Relaxed point defects in BiSbTe3 (P2/m)

Each is one defect in a periodic cell, named by the atoms that it adds and removes. Nearby atoms may have rearranged, and its site needn't be the most stable one. Unless it was free, the lattice is the bulk crystal's, which may come from another functional.

Sb in place of one Te atom (Bi20Sb21Te59, charge -1), relaxed in r2SCAN+rVV10:
100
Lattice="10.0215 4.3385 -10.4181 -2.5006 13.0154 10.4189 12.5413 4.3385 10.4207" pbc="T T T"
Te 10.032 4.344 -10.396
Te 7.585 4.334 -6.678
Sb 11.217 6.512 -6.436
Te 6.334 6.492 -3.759
Te 13.86 6.499 -3.776
Te 9.953 4.318 -3.714
Te 9.958 8.663 -3.719
Bi 12.563 8.709 -2.051
Bi 5.013 4.33 -2.008
Sb 8.766 6.512 -2.009
Sb 16.299 6.517 -2.01
Sb 8.755 10.857 -2.018
Te 3.753 2.171 0.016
Te 7.521 4.337 0.007
Te 3.765 6.515 -0.019
Te 11.284 6.51 0.004
Te 7.526 8.676 0
Te 15.039 8.675 0.007
Te 11.281 10.843 0.009
Te 7.521 13.016 0.01
Te 15.044 13.017 0.013
Bi 10.02 4.345 2.035
Sb 6.259 6.501 2
Sb 13.797 6.51 2.003
Bi 2.493 8.658 2.037
Bi 10.013 8.675 2.039
Bi 17.551 8.687 2.035
Sb 6.276 10.841 2.006
Sb 13.797 10.852 2.003
Bi 10.023 13.03 2.031
Bi 17.549 13.011 2.041
Sb 6.277 15.184 1.996
Sb 13.786 15.195 2.002
Bi 2.438 4.253 2.192
Sb 21.427 10.842 2.192
Bi 9.961 17.435 2.187
Te 5.089 4.349 3.733
Te 5.081 8.681 3.712
Te 12.607 8.691 3.712
Te 5.082 13.023 3.708
Te 12.604 13.035 3.712
Te 20.125 13.044 3.748
Te 12.609 17.374 3.734
Te 1.171 6.526 3.804
Te 8.694 6.514 3.771
Te 16.228 6.525 3.77
Te 8.703 10.863 3.769
Te 16.229 10.86 3.775
Te 8.692 15.181 3.796
Te 16.226 15.196 3.771
Te 7.476 4.332 6.735
Te 3.833 6.51 6.655
Te 11.362 6.498 6.671
Te -0.068 8.679 6.726
Te 7.465 8.668 6.732
Te 14.973 8.664 6.733
Te 3.837 10.844 6.666
Te 11.358 10.83 6.664
Te 7.451 12.999 6.72
Te 14.972 13 6.722
Te 3.83 15.167 6.662
Te 11.357 15.176 6.655
Te 18.881 15.185 6.659
Te 14.984 17.34 6.714
Bi 10.06 4.343 8.417
Sb 13.786 6.508 8.446
Bi 2.507 8.705 8.409
Bi 10.059 8.671 8.419
Sb 6.26 10.842 8.42
Sb -1.253 10.861 8.45
Bi 2.509 13.021 8.415
Bi 10.047 13.011 8.388
Bi 17.542 12.982 8.417
Sb 6.254 15.179 8.421
Sb 13.791 15.18 8.417
Bi 17.576 17.349 8.378
Bi 10.045 17.362 8.385
Sb 6.298 6.518 8.461
Sb 13.784 10.832 8.452
Te 8.75 6.51 10.401
Te 12.549 8.679 10.438
Te 1.263 10.843 10.416
Te 8.785 10.853 10.431
Te 5.018 13.019 10.431
Te 12.538 13.015 10.427
Te 8.78 15.189 10.417
Te 16.3 15.188 10.425
Te 12.537 17.355 10.423
Te 16.298 19.523 10.434
Sb 11.3 10.841 12.433
Sb 3.764 15.187 12.428
Sb 11.289 15.184 12.424
Bi 7.514 13.019 12.465
Bi 15.028 17.35 12.462
Te 10.105 13.035 14.134
Te 10.106 17.368 14.133
Te 6.202 15.202 14.191
Te 13.72 15.182 14.189
Te 8.865 15.19 17.089
Te 12.475 17.348 17.152
